Relaxed structures: amorphous Si69N31 at 2.645 g/cm³

A learned potential made each cell by melting and quenching, and DFT then relaxed it at 0 K.

A cell of the glass, at a fixed density (N30Si67), relaxed in r2SCAN+rVV10:
97
Lattice="11.3059 0 0 0 11.3059 0 0 0 11.3059" pbc="T T T"
Si 1.314 3.965 0.208
N 1.223 8.808 0.329
N 3.373 10.444 0.364
Si 6.977 6.736 0.51
Si 4.457 6.087 0.594
Si 1.659 10.457 0.666
Si 5.668 4.038 0.951
Si 10.981 5.977 1.128
N 6.066 9.898 1.13
Si 6.039 1.681 1.328
Si 9.147 9.195 1.529
Si 1.19 7.67 1.654
Si 4.514 10.473 1.666
Si 9.286 3.492 1.759
Si 6.962 8.579 1.913
N 4.718 0.847 2.116
Si 7.462 5.065 2.066
Si 11.051 0.572 2.313
Si 2.011 3.402 2.304
N 1.207 10.859 2.294
Si 3.333 7.024 2.504
Si 7.98 1.695 2.665
Si 10.563 7.891 2.907
Si 3.759 1.999 3.012
Si 11.178 2.767 3.023
Si 9.088 10.949 2.99
Si 10.507 5.617 3.397
Si 3.869 9.127 3.448
Si 2.985 5.024 3.667
Si 1.823 10.254 3.884
Si 6.785 5.31 4.348
Si 6.607 8.341 4.313
Si 5.045 3.517 4.404
N 5.239 9.425 4.563
Si 3.084 0.709 4.841
Si 6.956 2.014 4.772
N 6.022 6.802 4.941
Si 9.377 9.808 4.984
Si 10.748 3.342 5.219
Si 1.24 4.85 5.196
N 8.082 8.603 5.277
Si 0.261 9.024 5.289
N 6.711 0.396 5.425
Si 5.147 10.946 5.401
Si 9.037 4.973 5.536
Si 0.872 6.892 6.158
N 9.357 11.045 6.243
N 11.238 2.132 6.392
N 2.634 1.2 6.476
N 2.058 4.062 6.62
Si 7.572 3.38 6.726
Si 5.184 3.737 6.746
Si 5.535 6.751 6.673
Si 7.718 11.228 6.812
Si 1.54 2.456 7.036
N 4.581 5.376 6.996
Si 7.983 8.174 7.004
N 2.381 9.663 7.092
N 4.838 10.839 7.116
Si 10.353 0.841 7.18
N 2.308 6.899 7.197
Si 10.22 6.312 7.281
N 4.841 8.152 7.406
Si 3.201 11.168 7.424
Si 2.919 5.301 7.49
N 7.089 6.716 7.459
Si 0.677 9.671 7.535
N 7.256 9.665 7.527
Si 3.165 8.274 7.745
N 9.466 7.875 7.763
Si 5.642 9.606 8.007
N 0.258 11.274 8.078
Si 8.339 1.655 8.172
Si 7.578 5.256 8.34
N 1.459 2.291 8.76
Si 4.764 2.68 8.814
N 0.389 8.63 8.968
N 2.956 0.036 9.113
N 2.675 4.916 9.116
Si 1.35 0.644 9.285
Si 9.725 5.003 9.268
Si 9.993 8.432 9.346
N 3.096 8.588 9.473
Si 2.63 3.241 9.655
N 5.453 9.982 9.691
Si 6.746 2.006 9.775
Si 6.15 4.239 9.942
Si 3.751 10.094 10.045
Si 1.581 8.065 10.111
Si 2.384 5.845 10.555
Si 9.028 10.208 10.644
Si 9.353 6.681 10.834
N 0.857 0.249 10.871
Si 10.367 3.203 10.917
Si 6.623 10.522 10.894
N 6.459 0.942 11.114
Si 10.51 0.771 11.297

A cell of the glass, at a fixed density (N32Si71), relaxed in r2SCAN+rVV10:
103
Lattice="11.5311 0 0 0 11.5311 0 0 0 11.5311" pbc="T T T"
Si 11.055 9.092 0.002
Si 4.067 5.171 0.23
Si 6.437 2.859 0.306
Si 1.21 10.588 0.603
Si 6.304 8.406 0.725
Si 10.67 3.574 0.778
Si 2.903 7.134 0.769
Si 1.875 4.707 1.066
Si 8.142 1.321 1.188
Si 7.716 10.496 1.176
Si 2.46 2.569 1.731
Si 9.181 5.332 1.822
N 1.776 6.285 1.849
Si 8.031 7.48 2.001
Si 10.008 8.749 2.02
Si 5.366 4.188 2.114
Si 4.41 8.247 2.09
Si 5.12 0.273 2.168
Si 10.715 2.178 2.88
Si 3.564 10.295 2.922
Si 9.782 11.079 2.866
Si 1.271 10.764 2.969
Si 4.28 2.248 3.143
Si 7.487 4.19 3.109
N 11.001 7.807 3.107
Si 8.448 2.132 3.407
Si 4.804 6.264 3.355
Si 6.594 10.383 3.543
Si 1.698 1.493 3.622
Si 10.562 6.192 3.569
Si 1.886 6.291 3.572
N 0.499 5.37 4.037
N 3.348 5.526 4.065
Si 7.565 8.333 4.135
Si 0.464 8.809 4.109
N 0.39 2.507 4.171
N 1.92 7.863 4.355
N 3.19 1.748 4.499
Si 8.174 0.12 4.602
Si 4.741 10.193 4.942
N 9.635 6.364 5.04
Si 0.585 4.013 5.098
Si 6.105 6.885 5.222
Si 6.673 4.678 5.293
Si 9.428 8.063 5.512
Si 3.139 8.476 5.492
N 10.956 8.96 5.498
Si 3.585 4.931 5.667
N 5.119 3.997 5.902
N 4.926 0.139 5.952
Si 3.462 1.058 6.06
N 2.076 4.123 6.05
N 10.813 4.126 6.211
N 8.014 4.179 6.254
Si 9.461 5.185 6.254
N 7.942 11.469 6.381
N 2.117 0.079 6.528
Si 4.285 6.892 6.708
Si 6.296 0.345 7.013
Si 11.454 9.595 7.035
Si 2.307 9.92 7.01
N 10.863 11.264 7.162
Si 9.287 0.39 7.446
N 6.484 2.052 7.375
N 9.4 2.124 7.445
N 3.581 2.236 7.351
Si 5.084 3.075 7.396
N 0.732 2.197 7.54
Si 7.921 3.016 7.522
Si 2.136 3.193 7.518
Si 0.84 0.502 7.638
Si 10.821 3.08 7.578
N 9.389 5.98 7.784
Si 9.307 7.698 7.855
N 10.845 8.473 8.204
N 5.699 11.011 8.442
Si 4.226 9.968 8.593
N 5.057 3.904 8.923
Si 4.573 7.612 8.907
N 7.918 3.95 9.008
N 10.822 4.048 9.021
N 2.157 4.099 8.989
Si 9.339 4.986 9.223
N 1.194 11.516 9.263
N 1.766 8.77 9.477
N 0.986 6.433 9.624
Si 0.213 8.011 9.584
Si 8.673 0.323 9.673
Si 0.702 4.732 9.777
Si 3.611 3.831 9.929
Si 6.474 4.333 9.915
Si 8.193 7.972 9.881
Si 2.516 7.279 9.99
Si 2.315 10.33 9.973
Si 6.408 11.414 9.989
Si 6.214 6.826 10.376
Si 0.768 0.867 10.758
Si 9.001 9.923 10.853
Si 2.899 1.901 11.102
Si 9.559 6.441 11.086
Si 9.959 1.659 11.158
Si 5.019 0.974 11.492
N 0.536 4.342 11.505

A cell of the glass, at a fixed density (N30Si67), relaxed in r2SCAN+rVV10:
97
Lattice="11.3059 0 0 0 11.3059 0 0 0 11.3059" pbc="T T T"
Si 0.106 1.457 0.21
N 9.102 10.365 0.362
Si 10.893 10.561 0.351
Si 2.482 1.726 0.536
Si 6.841 2.064 0.516
Si 3.471 7.44 0.507
N 11.304 7.557 0.495
Si 7.643 7.174 0.865
Si 3.41 5.302 1.489
Si 8.493 9.194 1.614
Si 10.602 3.089 1.68
Si 10.695 8.065 2.024
Si 4.874 10.508 2.018
Si 0.731 9.891 2.273
Si 3.011 8.991 2.4
Si 3.861 1.266 2.484
Si 7.803 2.317 2.749
Si 7.533 5.991 2.89
Si 5.364 4.87 3.116
Si 1.792 5.184 3.093
Si 9.202 4.308 3.216
Si 10.963 6.112 3.28
Si 0.837 3.135 3.449
Si 6.754 10.146 3.454
Si 5.658 2.52 3.569
Si 8.515 0.386 3.811
Si 10.692 10.677 3.975
Si 2.333 1.554 4.183
Si 8.341 7.515 4.647
Si 2.69 8.041 4.689
N 4.791 5.117 4.792
Si 3.161 5.759 4.884
N 5.878 9.799 5.047
Si 0.443 7.303 5.108
Si 10.707 3.608 5.299
Si 10.151 8.856 5.3
Si 1.091 0.049 5.425
N 5.554 2.496 5.575
Si 3.877 1.7 5.877
Si 5.709 4.283 6.016
Si 6.835 8.692 6.016
Si 4.667 10.771 5.973
Si 8.658 0.856 6.064
N 7.417 4.581 6.247
N 2.414 5.146 6.319
Si 2.574 9.745 6.353
Si 10.937 1.475 6.466
Si 7.789 6.267 6.546
Si 8.743 3.409 6.585
Si 0.71 4.963 6.699
N 0.097 6.582 6.691
N 6.276 7.181 6.721
Si 6.555 1.414 6.895
N 10.023 8.915 7.082
N 5.539 0.082 7.384
N 4.963 4.538 7.515
Si 8.918 10.191 7.5
N 7.37 9.459 7.559
Si 3.418 5.289 7.722
Si 10.324 7.314 7.825
N 8.788 6.391 8.003
N 2.129 9.352 8.035
N 3.776 6.889 8.112
Si 3.37 1.941 8.244
N 0.672 4.142 8.22
Si 5.434 7.352 8.187
N 6.664 2.45 8.257
N 9.296 3.258 8.288
Si 6.105 10.164 8.509
Si 10.943 0.637 8.623
Si 5.183 3.283 8.734
N 4.9 8.962 8.661
Si 2.245 3.83 8.944
Si 3.271 8.344 8.852
N 9.382 11.093 8.928
Si 1.496 10.599 9.142
Si 10.766 3.445 9.214
Si 7.978 2.882 9.313
N 11.067 7.244 9.368
Si 7.902 6.026 9.474
N 6.335 6.748 9.48
N 11.163 1.865 9.819
N 7.529 4.397 9.953
N 6.719 10.709 10.031
Si 3.366 0.467 10.062
Si 8.356 11.279 10.337
N 2.536 7.932 10.388
Si 0.798 8.17 10.428
N 0.527 9.831 10.366
N 8.132 1.715 10.61
Si 5.977 4.164 10.821
Si 10.392 6.507 10.813
N 8.709 6.694 10.843
Si 5.644 6.623 11.099
Si 5.491 0.067 11.153
Si 2.279 3.976 11.228
Si 11.236 4.47 11.277

A cell of the glass, at a fixed density (N32Si71), relaxed in r2SCAN+rVV10:
103
Lattice="11.5311 0 0 0 11.5311 0 0 0 11.5311" pbc="T T T"
Si 3.518 3.087 0.005
Si 3.759 0.152 0.083
Si 11.037 3.721 0.213
N 4.758 7.02 0.158
N 4.762 4.269 0.374
Si 4.077 8.565 0.427
Si 9.247 5.32 0.555
Si 9.037 10.197 0.565
N 2.309 5.668 0.716
N 7.671 4.565 0.903
Si 4.039 5.732 1.043
Si 9.667 2.166 1.226
Si 10.517 8.482 1.203
Si 7.015 11.152 1.24
N 2.48 2.937 1.364
Si 1.41 4.357 1.518
Si 0.334 10.404 1.636
N 3.471 0.346 1.79
N 3.903 9.02 2.072
Si 10.006 0.088 2.187
Si 8.042 3.449 2.289
Si 9.555 6.757 2.425
Si 2.909 1.813 2.617
Si 6.615 1.706 2.744
N 4.318 6.148 2.662
Si 3.709 10.562 2.918
Si 4.48 7.815 3.193
N 6.189 8.19 3.162
Si 6.574 9.905 3.218
Si 7.448 7.04 3.482
Si 1.505 10.395 3.629
Si 4.748 2.796 3.671
Si 5.039 5.106 3.842
Si 1.061 4.725 3.865
Si 11.313 6.654 3.938
N 5.178 10.782 3.924
N 6.73 5.488 3.951
Si 1.287 1.101 4.232
N 7.927 9.918 4.319
Si 9.206 11.15 4.327
Si 8.911 3.526 4.535
Si 11.218 2.831 4.562
Si 0.772 8.531 4.868
Si 7.872 1.381 5.081
N 7.998 7.284 5.125
Si 3.216 7.99 5.222
Si 5.702 0.353 5.264
Si 2.547 4.265 5.646
Si 7.316 5.779 5.572
Si 7.893 8.867 5.681
Si 4.319 2.193 5.912
N 8.665 4.712 5.891
Si 4.287 5.939 5.9
Si 10.588 10.006 5.937
Si 2.493 0.8 6.29
N 6.43 8.914 6.621
Si 3.155 9.909 6.617
N 5.952 6.08 6.669
N 9.221 9.184 6.731
Si 10.861 2.514 6.888
Si 5.639 10.383 7.057
Si 8.614 1.722 7.358
Si 1.174 4.812 7.386
Si 9.639 5.086 7.365
N 11.059 4.152 7.452
Si 6.296 7.513 7.608
N 10.285 6.682 7.73
Si 4.969 3.275 7.945
Si 11.478 10.885 7.893
Si 0.983 1.383 8.012
Si 1.376 9.055 7.978
Si 9.344 8.097 8.054
Si 0.448 6.839 8.235
N 7.8 7.396 8.425
Si 7.34 3.376 8.482
N 8.437 4.71 8.594
N 5.114 7.788 8.83
Si 2.924 4.372 8.924
Si 4.429 9.371 8.89
Si 8.571 0.303 9.205
Si 6.315 11.18 9.209
Si 7.942 6.077 9.519
N 10.09 8.715 9.486
Si 5.402 1.777 9.696
N 3.298 5.912 9.683
Si 10.263 10.431 9.947
Si 4.894 6.542 10.023
N 0.484 6.691 10.036
Si 2.399 9.554 9.974
N 6.369 5.594 10.1
N 2.407 3.354 10.242
Si 0.912 2.395 10.256
N 6.859 2.816 10.315
Si 10.526 7.476 10.639
N 9.118 6.405 10.732
N 2.36 11.111 10.703
Si 2.058 6.619 10.788
Si 0.707 0.078 11.131
Si 8.031 1.524 11.13
N 4.355 1.672 11.064
N 2.538 8.294 11.136
Si 5.495 10.241 11.217
Si 6.398 4.308 11.289

A cell of the glass, at a fixed density (N30Si67), relaxed in r2SCAN+rVV10:
97
Lattice="11.3059 0 0 0 11.3059 0 0 0 11.3059" pbc="T T T"
Si 4.474 8.943 0.14
Si 4.941 0.533 0.17
N 2.784 9.204 0.406
N 1.02 0.111 0.629
Si 5.172 3.433 0.671
N 6.876 3.824 0.676
Si 9.149 10.523 0.731
N 4.719 7.352 0.839
N 1.883 2.951 0.899
Si 3.434 6.15 0.922
N 5.329 10.312 0.948
Si 2.251 1.239 1.074
Si 8.302 2.847 1.144
Si 10.065 4.521 1.119
Si 7.667 7.219 1.22
N 5.125 1.811 1.348
N 4.174 4.638 1.473
Si 11.237 10.609 1.666
N 0.478 8.963 1.811
Si 0.69 3.525 1.945
Si 2.151 8.707 1.907
N 2.483 7.023 2.151
Si 9.452 6.417 2.397
Si 5.63 7.289 2.375
Si 5.879 10.245 2.628
N 2.834 1.002 2.676
Si 8.143 10.685 2.831
Si 4.464 1.518 2.913
Si 10.961 8.041 2.998
N 0.266 0.098 3.193
Si 4.185 4.586 3.179
Si 8.59 1.705 3.3
N 5.28 8.748 3.29
N 2.61 9.603 3.382
N 0.627 2.875 3.519
N 5.233 5.954 3.475
N 5.254 0.194 3.7
N 4.642 3.025 3.724
Si 1.946 11.192 3.695
N 2.518 4.917 3.78
Si 2.239 6.631 3.827
Si 10.867 1.505 3.943
N 0.69 7.27 4.206
Si 9.417 9.254 4.192
Si 3.878 8.937 4.36
Si 8.77 7.014 4.574
Si 1.511 3.828 4.737
N 3.446 7.356 4.89
Si 4.961 6.459 5.16
Si 7.706 2.753 5.288
Si 5.386 2.901 5.298
Si 5.311 11.261 5.439
Si 10.941 6.856 5.564
N 11.158 1.341 5.678
N 4.253 9.903 5.751
Si 6.92 7.45 5.936
Si 1.477 0.667 5.953
N 4.752 1.443 6.06
Si 11.179 4.699 6.146
N 6.862 10.977 6.14
Si 9.816 9.77 6.463
Si 8.915 4.386 6.559
Si 4.907 4.677 6.618
Si 2.753 3.736 6.755
Si 7.533 9.49 6.794
Si 7.712 1.035 6.924
Si 10.064 0.696 6.953
Si 3.583 1.693 7.361
Si 3.524 9.696 7.354
Si 11.012 8.127 7.528
Si 7.881 6.283 7.688
Si 2.029 0.105 8.059
Si 1.116 4.737 8.08
Si 6.483 3.72 8.331
Si 4.46 6.784 8.343
Si 1.735 8.618 8.497
Si 8.895 3.452 8.674
Si 1.315 2.606 9.041
Si 10.426 1.711 9.102
Si 9.564 7.197 9.136
Si 4.887 8.948 9.133
Si 7.104 9.53 9.092
Si 4.884 2.312 9.223
Si 7.228 0.537 9.295
Si 6.246 5.759 9.299
Si 2.376 6.398 9.309
N 1.599 10.214 9.337
N 5.714 1.001 10.02
Si 9.539 5.113 10.215
N 4.229 3.306 10.507
Si 2.555 3.741 10.738
Si 8.907 1.167 10.804
Si 8.472 8.615 10.763
N 2.491 5.539 10.883
Si 2.127 10.58 10.908
N 3.259 0.582 11.121
Si 7.378 5.355 11.218

A cell of the glass, at a fixed density (N32Si71), relaxed in r2SCAN+rVV10:
103
Lattice="11.5311 0 0 0 11.5311 0 0 0 11.5311" pbc="T T T"
N 11.185 10.645 0.007
Si 3.709 0.79 0.074
Si 8.39 4.778 0.104
N 9.633 8.383 0.102
Si 7.557 0.228 0.243
N 1.998 0.617 0.322
Si 9.666 2.596 0.276
N 9.17 0.973 0.443
Si 6.18 5.438 0.594
Si 4.262 10.158 0.838
Si 0.991 1.806 1.031
Si 3.753 2.918 1.067
Si 6.523 7.733 1.092
Si 10.334 11.477 1.2
N 9.101 3.804 1.417
N 2.131 2.884 1.732
Si 2.088 6.891 1.84
Si 9.348 8.609 1.765
N 11.459 0.928 2.08
N 9.455 10.305 2.12
Si 6.837 1.017 2.265
N 7.796 8.038 2.362
Si 2.677 9.152 2.405
Si 5.074 8.88 2.514
Si 5.388 2.747 2.678
Si 6.476 4.782 2.78
N 10.415 7.854 2.83
Si 8.688 4.15 3.093
Si 0.137 6.708 3.085
Si 1.887 3.364 3.365
N 0.174 3.238 3.51
Si 6.149 10.729 3.527
Si 10.991 1.661 3.558
Si 8.7 1.463 3.709
Si 2.772 5.532 3.657
Si 9.163 10.733 3.737
Si 10.802 4.68 3.922
Si 7.489 8.229 4.146
Si 5.012 5.702 4.274
N 2.576 2.193 4.464
Si 10.403 8.253 4.518
N 7.646 10.067 4.46
Si 4.338 2.275 4.665
Si 3.295 8.785 4.682
N 10.347 9.943 4.744
N 0.31 7.384 4.772
N 0.077 0.789 4.928
N 8.85 7.698 5.134
Si 5.339 7.761 5.234
Si 5.176 0.245 5.314
Si 1.73 1.024 5.405
Si 8.527 2.9 5.429
Si 1.88 7.006 5.374
Si 3.213 10.775 5.798
Si 4.938 4.108 5.911
Si 10.778 11.131 5.879
Si 10.497 4.04 6.116
Si 7.794 10.659 6.254
N 6.553 0.341 6.415
N 9.287 11.5 6.713
Si 8.67 7.815 6.873
N 1.443 1.518 7.046
Si 7.098 1.926 7.036
N 0.255 10.513 7.143
Si 0.988 3.186 7.24
Si 3.042 4.224 7.17
N 7.728 9.255 7.268
N 7.996 6.32 7.446
Si 4.67 7.317 7.528
Si 2.453 6.394 7.599
N 10.28 7.865 7.603
Si 9.221 5.044 7.757
Si 6.05 3.86 7.927
Si 11.501 9.017 7.918
Si 1.399 0.086 8.006
Si 3.526 10.809 8.09
Si 9.369 0.389 8.435
Si 6.525 6.168 8.416
N 7.86 1.414 8.584
N 10.213 1.85 8.828
Si 8.847 2.971 8.947
Si 10.573 6.54 8.936
Si 4.871 9.13 8.926
N 0.788 3.562 8.964
Si 7.545 9.77 9.042
Si 4.142 3.402 9.12
Si 1.043 5.298 9.349
Si 4.436 1.048 9.367
N 9.294 10.444 9.372
N 0.85 0.593 9.522
Si 6.693 0.433 9.652
Si 0.115 2.155 9.73
Si 0.788 8.342 9.872
Si 7.087 7.804 10.245
N 1.897 9.571 10.46
Si 10.328 9.562 10.519
N 8.796 3.453 10.565
Si 3.43 8.743 10.71
Si 9.171 6.9 10.777
Si 1.161 11.066 10.859
Si 2.445 6.453 11.04
Si 4.14 4.709 11.115
N 11.384 2.482 11.409
